Relaxed structures: Ba2Sr7

The outermost plane of Sr on both faces of a (10-11) film of Ba2Sr7 was replaced by Ca, Y or Eu. The film has 18 atoms in its cell. They relaxed, at the in-plane lattice that an earlier step gave it.

A (10-11) film of Ba2Sr7, about 10 Å thick ({811} on the underlying cubic axes), relaxed in PBEsol (our DFT code):
18
Lattice="6.683 0 0 -3.3415 13.5524 0 0 0 22.8936" pbc="T T F"
Sr 0 3.488 6.519
Sr 3.341 6.289 7.203
Sr 0 9.303 7.653
Ba 3.341 12.705 7.951
Sr 3.341 2.48 8.823
Ba 0 5.803 9.661
Sr 3.341 9.032 10.127
Sr 0 12.242 10.528
Sr 0 2.02 11.036
Sr 3.341 5.395 11.857
Sr 0 8.725 12.366
Sr 3.341 11.935 12.767
Ba 3.341 1.612 13.232
Sr 0 4.935 14.071
Ba 3.341 8.262 14.943
Sr 0 11.664 15.24
Sr 0 1.126 15.691
Sr 3.341 3.927 16.374

A (10-11) film of Ba2Sr7, about 10 Å thick ({811} on the underlying cubic axes), relaxed in optB88-vdW (CP2K):
18
Lattice="6.683 0 0 -3.3415 13.5524 0 0 0 22.8936" pbc="T T F"
Sr 0 3.633 6.231
Sr 3.341 6.448 6.885
Sr 0 9.402 7.256
Ba 3.341 12.785 7.603
Sr 3.341 2.618 8.682
Ba 0 5.917 9.541
Sr 3.341 9.134 9.963
Sr 0 12.225 10.357
Sr 0 1.941 10.954
Sr 3.341 5.474 11.94
Sr 0 8.743 12.537
Sr 3.341 11.834 12.93
Ba 3.341 1.498 13.352
Sr 0 4.797 14.212
Ba 3.341 8.182 15.29
Sr 0 11.565 15.638
Sr 0 0.967 16.008
Sr 3.341 3.782 16.662

A (10-11) film of Ba2Sr7, about 10 Å thick ({811} on the underlying cubic axes), with Ca for the outermost Sr, relaxed in PBEsol (our DFT code):
18
Lattice="6.683 0 0 -3.3415 13.5524 0 0 0 22.855" pbc="T T F"
Ca 0 3.463 6.837
Sr 3.341 6.188 7.194
Sr 0 9.299 7.608
Ba 3.341 12.739 7.925
Sr 3.341 2.439 8.799
Ba 0 5.851 9.677
Sr 3.341 9.021 10.094
Sr 0 12.217 10.489
Sr 0 2.052 11.004
Sr 3.341 5.362 11.851
Sr 0 8.75 12.366
Sr 3.341 11.946 12.761
Ba 3.341 1.564 13.178
Sr 0 4.976 14.057
Ba 3.341 8.229 14.93
Sr 0 11.668 15.247
Sr 0 1.227 15.661
Ca 3.341 3.952 16.018

A (10-11) film of Ba2Sr7, about 10 Å thick ({811} on the underlying cubic axes), with Y for the outermost Sr, relaxed in PBEsol (our DFT code):
18
Lattice="6.683 0 0 -3.3415 13.5524 0 0 0 22.855" pbc="T T F"
Sr 3.341 5.891 7.367
Sr 0 9.237 7.435
Y 0 3.566 7.461
Ba 3.341 12.921 7.915
Sr 3.341 2.236 8.701
Ba 0 6.092 9.802
Sr 3.341 9.046 10.045
Sr 0 12.086 10.376
Sr 0 2.238 11.076
Sr 3.341 5.177 11.779
Sr 0 8.881 12.479
Sr 3.341 11.921 12.81
Ba 3.341 1.323 13.053
Sr 0 5.179 14.154
Ba 3.341 8.046 14.94
Y 3.341 3.849 15.394
Sr 0 11.731 15.42
Sr 0 1.524 15.488

A (10-11) film of Ba2Sr7, about 10 Å thick ({811} on the underlying cubic axes), with Y for the outermost Sr, relaxed in optB88-vdW (CP2K):
18
Lattice="6.683 0 0 -3.3415 13.5524 0 0 0 22.855" pbc="T T F"
Sr 0 9.224 7.056
Sr 3.341 5.964 7.192
Y 0 3.635 7.336
Ba 3.341 12.958 7.575
Sr 3.341 2.29 8.611
Ba 0 6.217 9.774
Sr 3.341 9.131 9.919
Sr 0 12.009 10.172
Sr 0 2.18 10.981
Sr 3.341 5.235 11.874
Sr 0 8.958 12.683
Sr 3.341 11.837 12.937
Ba 3.341 1.198 13.081
Sr 0 5.125 14.244
Ba 3.341 8.01 15.28
Y 3.341 3.78 15.519
Sr 0 1.451 15.663
Sr 0 11.744 15.799

A (10-11) film of Ba2Sr7, about 10 Å thick ({811} on the underlying cubic axes), with Eu for the outermost Sr, spin-polarized, relaxed in PBEsol (our DFT code):
18
Lattice="6.683 0 0 -3.3415 13.5524 0 0 0 22.855" pbc="T T F"
Eu 0 3.472 6.702
Sr 3.341 6.206 7.214
Sr 0 9.288 7.617
Ba 3.341 12.723 7.918
Sr 3.341 2.445 8.791
Ba 0 5.825 9.67
Sr 3.341 9.028 10.099
Sr 0 12.226 10.494
Sr 0 2.04 10.993
Sr 3.341 5.375 11.862
Sr 0 8.742 12.361
Sr 3.341 11.939 12.756
Ba 3.341 1.59 13.185
Sr 0 4.97 14.064
Ba 3.341 8.244 14.937
Sr 0 11.679 15.238
Sr 0 1.209 15.641
Eu 3.341 3.943 16.153
